Relaxed structures: Fm-3m PbS(100) on Fm-3m MgS(100)

4 cells of PbS(100) on 5 of MgS(100), with [01-1] along [01-3]; the film is strained by −2.6% and −2.6% in the plane and +0.9% along its normal. The learned potential PET-MAD placed the film on the substrate, for up to three pairs of terminations. DFT then relaxed up to 6 Å on each side of the interface, with the rest of the substrate held and the rest of the film rigid, and the same atoms of each slab alone.

The interface (35 Mg, 32 Pb and 67 S atoms), relaxed in r2SCAN+rVV10:
134
Lattice="3.6629 7.3259 0 -7.3259 3.6629 0 0 0 53.76" pbc="T T F"
S -1.833 1.828 6.954
S -5.496 5.491 6.954
S -1.833 5.491 6.954
S 1.83 5.491 6.954
S -1.833 9.153 6.954
Mg -3.666 3.662 7.137
Mg -0.003 3.662 7.137
Mg -3.666 7.325 7.137
Mg -0.003 7.325 7.137
Mg 3.66 7.325 7.137
Mg -1.832 1.831 9.565
S -3.664 3.66 9.645
S -0.001 3.66 9.645
Mg -5.495 5.494 9.565
Mg -1.832 5.494 9.565
Mg 1.831 5.494 9.565
S -3.664 7.323 9.645
S -0.001 7.323 9.645
Mg -1.832 9.156 9.565
S -3.664 10.986 9.645
Mg 0 0 12.209
S -1.832 1.831 12.209
Mg -3.663 3.663 12.209
Mg 0 3.663 12.209
S -5.494 5.494 12.209
S -1.832 5.494 12.209
S 1.831 5.494 12.209
Mg -3.663 7.326 12.209
Mg 0 7.326 12.209
S -1.832 9.157 12.209
S 0 0 14.799
Mg -1.832 1.831 14.799
S -3.663 3.663 14.799
S 0 3.663 14.799
Mg -5.494 5.494 14.799
Mg -1.832 5.494 14.799
Mg 1.831 5.494 14.799
S -3.663 7.326 14.799
S 0 7.326 14.799
Mg -1.832 9.157 14.799
Mg 0 0 17.389
S -1.832 1.831 17.389
Mg -3.663 3.663 17.389
Mg 0 3.663 17.389
S -5.494 5.494 17.389
S -1.832 5.494 17.389
S 1.831 5.494 17.389
Mg -3.663 7.326 17.389
Mg 0 7.326 17.389
S -1.832 9.157 17.389
Mg -1.834 1.831 20.005
S -7.307 3.668 19.956
S -3.679 3.663 19.959
S -0.003 3.68 19.956
Mg -5.477 5.53 20.02
Mg -1.864 5.509 20.018
Mg 1.867 5.478 20.021
S -3.66 7.325 20.033
S 0.001 7.307 19.958
Mg -1.845 9.126 20.02
Mg -7.311 3.681 22.435
Mg -3.683 3.651 22.445
Mg -0.013 3.677 22.437
Mg 0.018 7.305 22.441
S -1.836 1.829 22.575
S -5.522 5.507 22.662
S -1.835 5.462 22.667
S 1.841 5.519 22.652
S -1.801 9.157 22.655
Mg -3.65 7.336 22.904
S -3.581 7.379 25.64
Pb 1.021 2.733 25.845
Pb 2.775 6.458 25.828
Pb -0.827 8.367 25.838
Pb -2.579 4.646 25.854
S -5.38 3.72 26.001
S 0.105 5.556 26.002
S -1.738 1.892 26.07
S 1.033 2.803 28.686
S -2.644 4.655 28.703
S 2.853 6.447 28.655
S -0.837 8.297 28.674
Pb -1.732 1.887 28.794
Pb -5.392 3.719 28.768
Pb 0.103 5.553 28.767
Pb -3.564 7.382 28.763
S -1.727 1.892 31.818
Pb 1.02 2.807 31.818
S -5.39 3.723 31.818
Pb -2.643 4.639 31.818
S 0.104 5.555 31.818
Pb 2.852 6.47 31.818
S -3.559 7.386 31.818
Pb -0.811 8.302 31.818
Pb -1.727 1.892 34.817
S 1.02 2.807 34.817
Pb -5.39 3.723 34.817
S -2.643 4.639 34.817
Pb 0.104 5.555 34.817
S 2.852 6.47 34.817
Pb -3.559 7.386 34.817
S -0.811 8.302 34.817
S -1.727 1.892 37.816
Pb 1.02 2.807 37.816
S -5.39 3.723 37.816
Pb -2.643 4.639 37.816
S 0.104 5.555 37.816
Pb 2.852 6.47 37.816
S -3.559 7.386 37.816
Pb -0.811 8.302 37.816
Pb -1.727 1.892 40.815
S 1.02 2.807 40.815
Pb -5.39 3.723 40.815
S -2.643 4.639 40.815
Pb 0.104 5.555 40.815
S 2.852 6.47 40.815
Pb -3.559 7.386 40.815
S -0.811 8.302 40.815
Pb 1.022 2.806 43.921
Pb -2.641 4.638 43.921
Pb 2.854 6.469 43.921
Pb -0.809 8.301 43.921
S -1.722 1.887 43.993
S -5.385 3.718 43.993
S 0.11 5.55 43.993
S -3.553 7.381 43.993
S 1.024 2.8 46.715
S -2.639 4.631 46.715
S 2.856 6.463 46.715
S -0.807 8.294 46.715
Pb -1.727 1.888 46.807
Pb -5.389 3.72 46.807
Pb 0.105 5.551 46.807
Pb -3.558 7.383 46.807

The strained slab of Fm-3m PbS(100) alone (32 Pb and 32 S atoms), relaxed in r2SCAN+rVV10:
64
Lattice="3.6629 7.3259 0 -7.3259 3.6629 0 0 0 34.56" pbc="T T F"
Pb 1.021 2.811 6.79
Pb -2.642 4.643 6.791
Pb 2.854 6.475 6.788
Pb -0.812 8.307 6.789
S -1.723 1.893 6.881
S -5.385 3.723 6.879
S 0.109 5.557 6.882
S -3.555 7.386 6.883
S 1.026 2.81 9.603
S -2.638 4.642 9.603
S 2.858 6.473 9.602
S -0.805 8.304 9.603
Pb -1.724 1.9 9.675
Pb -5.387 3.73 9.674
Pb 0.106 5.56 9.676
Pb -3.556 7.393 9.675
S -1.727 1.899 12.782
Pb 1.02 2.815 12.782
S -5.39 3.731 12.782
Pb -2.642 4.647 12.782
S 0.105 5.562 12.782
Pb 2.852 6.478 12.782
S -3.558 7.394 12.782
Pb -0.811 8.31 12.782
Pb -1.727 1.899 15.781
S 1.02 2.815 15.781
Pb -5.39 3.731 15.781
S -2.642 4.647 15.781
Pb 0.105 5.562 15.781
S 2.852 6.478 15.781
Pb -3.558 7.394 15.781
S -0.811 8.31 15.781
S -1.727 1.899 18.78
Pb 1.02 2.815 18.78
S -5.39 3.731 18.78
Pb -2.642 4.647 18.78
S 0.105 5.562 18.78
Pb 2.852 6.478 18.78
S -3.558 7.394 18.78
Pb -0.811 8.31 18.78
Pb -1.727 1.899 21.78
S 1.02 2.815 21.78
Pb -5.39 3.731 21.78
S -2.642 4.647 21.78
Pb 0.105 5.562 21.78
S 2.852 6.478 21.78
Pb -3.558 7.394 21.78
S -0.811 8.31 21.78
Pb 1.023 2.814 24.885
Pb -2.64 4.646 24.885
Pb 2.854 6.477 24.885
Pb -0.809 8.309 24.885
S -1.721 1.894 24.957
S -5.384 3.726 24.957
S 0.11 5.557 24.957
S -3.553 7.389 24.957
S 1.025 2.808 27.68
S -2.638 4.639 27.68
S 2.856 6.471 27.68
S -0.807 8.302 27.68
Pb -1.726 1.896 27.772
Pb -5.389 3.728 27.772
Pb 0.105 5.559 27.772
Pb -3.558 7.391 27.772
